Relaxed structures: P21/c MoO2(010) on P4/nmm LaSF(001)

3 cells of MoO2(010) on 5 of LaSF(001), with [101] along [110]; the film is strained by +2.8% and −1.9% in the plane and −0.1% along its normal. The learned potential PET-MAD placed the film on the substrate, for up to three pairs of terminations. DFT then relaxed up to 6 Å on each side of the interface, with the rest of the substrate held and the rest of the film rigid, and the same atoms of each slab alone.

The interface (30 F, 30 La, 30 Mo, 60 O and 30 S atoms), relaxed in r2SCAN+rVV10:
180
Lattice="4.0386 4.0386 0 -12.1158 8.0772 0 0 0 46.08" pbc="T T F"
S -6.056 4.04 6.888
S -2.017 4.04 6.888
S 2.021 4.04 6.888
S -10.094 8.078 6.888
S -6.056 8.078 6.888
La 0.004 2.014 7.784
La -8.073 6.053 7.784
La -4.034 6.053 7.784
La 0.004 6.053 7.784
La -8.073 10.092 7.784
F -2.017 2.016 9.399
F -4.033 4.034 9.401
F 0.006 4.034 9.401
F -6.055 6.054 9.399
F -2.017 6.054 9.399
F -8.072 8.072 9.401
F -4.033 8.072 9.401
F -10.094 10.093 9.399
F -6.055 10.093 9.399
F -8.072 12.111 9.401
La -6.056 4.037 11.005
La -2.017 4.037 11.005
La 2.022 4.037 11.005
La -10.094 8.076 11.005
La -6.056 8.076 11.005
S 0 2.019 11.829
S -8.077 6.058 11.829
S -4.039 6.058 11.829
S 0 6.058 11.829
S -8.077 10.096 11.829
S -6.058 4.039 13.934
S -2.019 4.039 13.934
S 2.019 4.039 13.934
S -10.097 8.077 13.934
S -6.058 8.077 13.934
La 0 2.019 14.756
La -8.077 6.058 14.756
La -4.039 6.058 14.756
La 0 6.058 14.756
La -8.077 10.096 14.756
F 0 0 16.348
F -2.019 2.019 16.348
F 2.019 2.019 16.348
F -4.039 4.039 16.348
F 0 4.039 16.348
F -6.058 6.058 16.348
F -2.019 6.058 16.348
F -8.077 8.077 16.348
F -4.039 8.077 16.348
F -6.058 10.097 16.348
La -6.058 4.039 17.939
La -2.019 4.039 17.939
La 2.019 4.039 17.939
La -10.097 8.077 17.939
La -6.058 8.077 17.939
S 0 2.019 18.761
S -8.077 6.058 18.761
S -4.039 6.058 18.761
S 0 6.058 18.761
S -8.077 10.096 18.761
S -6.058 4.039 20.867
S -2.019 4.039 20.867
S 2.019 4.039 20.867
S -10.097 8.077 20.867
S -6.058 8.077 20.867
La -0.033 6.08 21.582
La -8.084 6.071 21.726
La -4.03 6.057 21.655
La -8.075 10.08 21.666
La 0.027 1.983 21.834
F -2.264 2.109 23.177
F -0.085 4.238 23.167
F -9.911 10.007 23.219
F -4.065 4.126 23.347
F -2.094 6.096 23.323
F -3.996 8.031 23.333
F -8.018 11.861 23.27
F -5.995 6.041 23.354
F -8.053 8.057 23.482
F -6.027 10.075 23.473
La 1.938 4.122 24.692
La -2.021 4.058 24.768
S -0.028 2.002 24.911
La -5.966 3.99 24.935
La -5.97 8.04 24.867
La -10.088 8.068 25.128
S -7.833 5.859 25.853
S -0.133 6.035 25.896
S -4.001 6.194 26.241
S -8.747 10.379 26.236
O -6.545 8.786 26.917
O -2.217 4.308 27.042
O 2.077 4.746 27.017
O -5.649 3.893 27.318
O -9.341 7.584 27.292
O 0.079 2.546 27.454
Mo -1.957 6.113 27.95
Mo -3.845 4.234 28.025
Mo 1.808 3.035 28.099
Mo -5.06 9.778 28.076
Mo -7.508 7.632 28.222
Mo -0.644 1.013 28.379
O -0.22 6.556 29.038
O -5.547 7.923 28.995
O -10.863 9.245 29.037
O -7.406 5.903 29.087
O -2.092 4.608 29.29
O -8.718 11.35 29.26
O -4.693 5.237 29.408
O 0.69 3.896 29.524
O -6.071 10.523 29.548
O -2.874 7.268 29.55
O -8.226 8.645 29.623
O -1.542 1.95 29.679
Mo -6.364 4.976 30.544
Mo -4.671 6.9 30.456
Mo -10.08 8.228 30.547
Mo -1.001 3.75 30.607
Mo 0.666 5.569 30.56
Mo -7.697 10.404 30.649
O -2.807 3.304 31.526
O -4.14 8.697 31.451
O -9.539 10.022 31.511
O -6.344 6.708 31.561
O -11.728 8.072 31.635
O -0.959 5.402 31.658
O 1.719 4.709 31.945
O -3.656 6.05 31.919
O -9.039 7.404 31.945
O -0.112 2.642 32.035
O -5.497 3.978 32.026
O -6.838 9.353 32.078
Mo 1.727 3 32.944
Mo -3.657 4.346 32.944
Mo -5.004 9.73 32.944
Mo -0.662 0.865 33.031
Mo -2.008 6.25 33.031
Mo -7.393 7.596 33.031
O 1.17 1.239 33.954
O -2.019 4.537 34.045
O -7.404 5.884 34.045
O -0.176 6.624 33.954
O -5.561 7.97 33.954
O -8.75 11.268 34.045
O 0.689 3.863 34.374
O -4.696 5.209 34.374
O -6.042 10.594 34.374
O -1.519 1.9 34.503
O -2.866 7.285 34.503
O -8.25 8.631 34.503
Mo -0.988 3.693 35.433
Mo -6.373 5.039 35.433
Mo 0.698 5.562 35.372
Mo -4.687 6.908 35.372
Mo -10.072 8.254 35.372
Mo -7.719 10.424 35.433
O -2.783 3.313 36.421
O -4.129 8.697 36.421
O -9.514 10.044 36.421
O -0.979 5.375 36.496
O -6.364 6.721 36.496
O -11.749 8.067 36.496
O 1.698 4.715 36.876
O -3.686 6.061 36.876
O -9.071 7.407 36.876
O -0.184 2.697 37.003
O -5.569 4.043 37.003
O -6.916 9.428 37.003
Mo 1.67 2.905 37.748
Mo -3.715 4.251 37.748
Mo -5.061 9.636 37.748
Mo -0.601 0.816 37.871
Mo -1.947 6.201 37.871
Mo -7.332 7.547 37.871
O 0.981 1.431 38.79
O -0.365 6.816 38.79
O -5.75 8.162 38.79
O 2.546 3.813 39.185
O -2.839 5.159 39.185
O -8.224 6.505 39.185

The strained slab of P21/c MoO2(010) alone (30 Mo and 60 O atoms), relaxed in r2SCAN+rVV10:
90
Lattice="4.0386 4.0386 0 -12.1158 8.0772 0 0 0 25.6" pbc="T T F"
O 2.631 3.979 6.617
O -2.754 5.325 6.617
O -8.139 6.671 6.617
O -0.045 2.531 7.102
O -5.429 3.877 7.102
O -6.776 9.262 7.102
Mo 1.628 3.007 7.868
Mo -3.757 4.353 7.868
Mo -5.103 9.738 7.868
Mo -0.636 0.96 8.039
Mo -1.982 6.345 8.039
Mo -7.367 7.691 8.039
O -0.127 6.499 8.728
O -5.511 7.845 8.728
O -10.896 9.191 8.728
O -1.992 4.544 8.911
O -7.377 5.89 8.911
O -8.723 11.275 8.911
O 0.71 3.817 9.347
O -4.675 5.163 9.347
O -6.021 10.548 9.347
O -1.549 1.886 9.396
O -2.895 7.271 9.396
O -8.28 8.617 9.396
Mo -0.999 3.685 10.399
Mo -6.384 5.031 10.399
Mo 0.682 5.529 10.357
Mo -4.703 6.875 10.357
Mo -10.088 8.222 10.357
Mo -7.73 10.416 10.399
O -2.838 3.302 11.27
O -4.185 8.687 11.27
O -9.569 10.033 11.27
O -1.003 5.381 11.407
O -6.388 6.727 11.407
O -11.773 8.073 11.407
O 1.689 4.707 11.77
O -3.696 6.053 11.77
O -9.081 7.399 11.77
O -0.146 2.628 11.853
O -5.531 3.975 11.853
O -6.877 9.359 11.853
Mo -0.687 0.857 12.842
Mo 1.703 2.992 12.755
Mo -3.682 4.338 12.755
Mo -2.033 6.242 12.842
Mo -7.418 7.588 12.842
Mo -5.028 9.723 12.755
O 1.146 1.231 13.765
O -0.2 6.616 13.765
O -5.585 7.962 13.765
O -2.043 4.53 13.856
O -7.428 5.876 13.856
O -8.774 11.261 13.856
O 0.665 3.855 14.185
O -4.72 5.202 14.185
O -6.066 10.586 14.185
O -1.544 1.892 14.314
O -2.89 7.277 14.314
O -8.275 8.623 14.314
Mo -1.012 3.685 15.244
Mo -6.397 5.032 15.244
Mo 0.673 5.554 15.184
Mo -4.712 6.9 15.184
Mo -10.096 8.246 15.184
Mo -7.743 10.416 15.244
O -2.807 3.305 16.232
O -4.153 8.69 16.232
O -9.538 10.036 16.232
O -1.004 5.367 16.307
O -6.388 6.713 16.307
O -11.773 8.059 16.307
O 1.674 4.707 16.687
O -3.711 6.053 16.687
O -9.095 7.399 16.687
O -0.209 2.689 16.814
O -5.594 4.036 16.814
O -6.94 9.42 16.814
Mo 1.646 2.897 17.559
Mo -3.739 4.244 17.559
Mo -5.085 9.628 17.559
Mo -0.625 0.808 17.682
Mo -1.972 6.193 17.682
Mo -7.356 7.539 17.682
O 0.957 1.423 18.601
O -0.389 6.808 18.601
O -5.774 8.154 18.601
O 2.522 3.805 18.996
O -2.863 5.151 18.996
O -8.248 6.497 18.996
